Relaxed structures from a DFT study of Cu on Zn's site next to a vacancy of Zn in ZnO (P63mc)

They can include metastable forms, forms that only their symmetry keeps from distorting, and reference structures, such as a clean host or a free molecule. Many lattices were held, and may come from another functional. Learned potentials proposed many of the starting structures, and made any amorphous part.

A supercell with the defect (1 Cu, 70 O and 68 Zn atoms, charge -2, net moment 1 μB), relaxed in HSE06:
139
Lattice="0 11.2078 -5.2115 8.0885 -8.4059 -5.2115 -8.0885 -8.4059 -5.2115" pbc="T T T"
O 0.009 -9.52 -13.74
O 0 -3.699 -13.641
Zn -1.602 -4.695 -13.032
Zn 1.623 -4.635 -13.023
Zn -3.252 -1.851 -13.018
Zn -0.005 -1.846 -13.023
Zn 3.253 -1.828 -13.02
O 4.858 0.931 -11.081
O -0.007 -13.073 -11.046
O -1.634 -10.288 -11.047
O 1.63 -10.296 -11.045
O -3.258 -7.476 -11.047
O 3.267 -7.475 -11.044
O -1.628 -4.649 -11.04
O 1.631 -4.64 -11.038
O -3.245 -1.863 -11.038
O -0.003 -1.854 -11.038
O 3.243 -1.848 -11.04
O -4.897 0.913 -11.042
O -1.645 0.939 -11.04
O 1.624 0.941 -11.046
O 0.009 -7.47 -10.735
Zn 0 -9.333 -10.467
Zn -1.61 -6.546 -10.472
Zn 1.62 -6.538 -10.47
Zn -0.011 1.884 -10.464
Zn -0.012 -14.95 -10.41
Zn 1.619 -12.153 -10.423
Zn -1.625 -12.142 -10.422
Zn -3.249 -3.738 -10.431
Zn -0.003 -3.74 -10.432
Zn 3.254 -3.723 -10.431
Zn -4.882 -0.934 -10.415
Zn -1.63 -0.926 -10.422
Zn 1.621 -0.924 -10.424
Zn 4.877 -0.919 -10.421
Zn -3.302 1.849 -10.402
Zn 3.261 1.86 -10.413
Zn 6.498 1.86 -10.395
Cu -6.616 1.791 -10.275
O 3.24 -9.338 -8.451
O 4.862 -6.538 -8.457
O 0.018 1.875 -8.474
O 6.331 1.971 -8.517
O -6.137 2.069 -8.54
O -1.609 4.665 -8.478
O 1.619 4.662 -8.478
O -1.631 -12.136 -8.438
O 1.621 -12.133 -8.438
O -0.01 -9.384 -8.425
O -3.262 -9.349 -8.44
O -4.875 -6.557 -8.446
O -1.667 -6.53 -8.429
O 1.659 -6.521 -8.429
O -6.449 -3.762 -8.441
O 6.453 -3.755 -8.443
O -3.244 -3.742 -8.446
O -0.001 -3.741 -8.445
O 3.242 -3.729 -8.448
O -4.836 -0.944 -8.437
O -1.61 -0.944 -8.44
O 1.617 -0.939 -8.444
O 4.848 -0.936 -8.449
O -3.166 1.865 -8.434
O 3.221 1.861 -8.444
O -4.816 4.74 -8.429
O 4.84 4.707 -8.431
Zn -0.002 -7.471 -7.957
Zn -4.888 -10.265 -7.784
Zn -1.636 -10.266 -7.811
Zn 1.618 -10.263 -7.818
Zn 4.867 -10.259 -7.831
Zn -3.254 -7.481 -7.812
Zn 3.248 -7.471 -7.82
Zn -4.855 -4.693 -7.811
Zn -1.625 -4.68 -7.834
Zn 1.627 -4.671 -7.832
Zn 4.852 -4.675 -7.813
Zn -3.237 -1.877 -7.823
Zn 0.006 -1.878 -7.829
Zn 3.25 -1.862 -7.825
Zn -6.494 -1.84 -7.823
Zn 6.504 -1.829 -7.827
Zn -4.831 0.927 -7.815
Zn -1.58 0.932 -7.828
Zn 1.623 0.937 -7.832
Zn 4.912 0.944 -7.826
Zn -3.241 3.732 -7.839
Zn 0.003 3.739 -7.833
Zn 3.246 3.727 -7.833
Zn -1.616 6.53 -7.845
Zn 1.616 6.528 -7.841
O -0.005 -7.471 -5.908
O 6.469 -7.461 -5.865
O 0.001 -1.873 -5.851
O 1.609 0.937 -5.853
O -0.001 3.744 -5.853
O -1.626 6.539 -5.881
O 1.62 6.527 -5.879
O -0.009 9.335 -5.932
O -6.514 -7.489 -5.828
O -3.263 -7.488 -5.83
O 3.246 -7.48 -5.838
O -4.858 -4.7 -5.832
O -1.625 -4.676 -5.85
O 1.622 -4.67 -5.847
O 4.846 -4.68 -5.834
O -3.235 -1.878 -5.844
O 3.234 -1.871 -5.848
O -1.598 0.937 -5.846
O -3.221 3.746 -5.849
O 3.222 3.735 -5.846
Zn -1.624 -6.562 -5.253
Zn 1.607 -6.556 -5.254
Zn -4.9 -6.587 -5.184
Zn 4.865 -6.553 -5.19
Zn -3.248 -3.752 -5.225
Zn -0.004 -3.748 -5.241
Zn 3.237 -3.735 -5.213
Zn -4.861 -0.933 -5.221
Zn -1.621 -0.932 -5.238
Zn 1.622 -0.929 -5.235
Zn 4.856 -0.93 -5.211
Zn -3.22 1.88 -5.224
Zn 0.008 1.883 -5.208
Zn 3.229 1.868 -5.214
Zn -1.609 4.696 -5.202
Zn 1.611 4.687 -5.2
Zn 0 7.495 -5.194
O -3.22 -3.714 -3.252
O 0.001 -3.745 -3.271
O -1.616 -0.919 -3.269
O 1.612 -0.926 -3.27
O 3.224 -3.72 -3.241
O 0.006 1.879 -3.239
Zn 0 -1.871 -2.663
Zn -1.608 0.942 -2.613
Zn 1.601 0.918 -2.571
Zn 0 3.759 -2.608
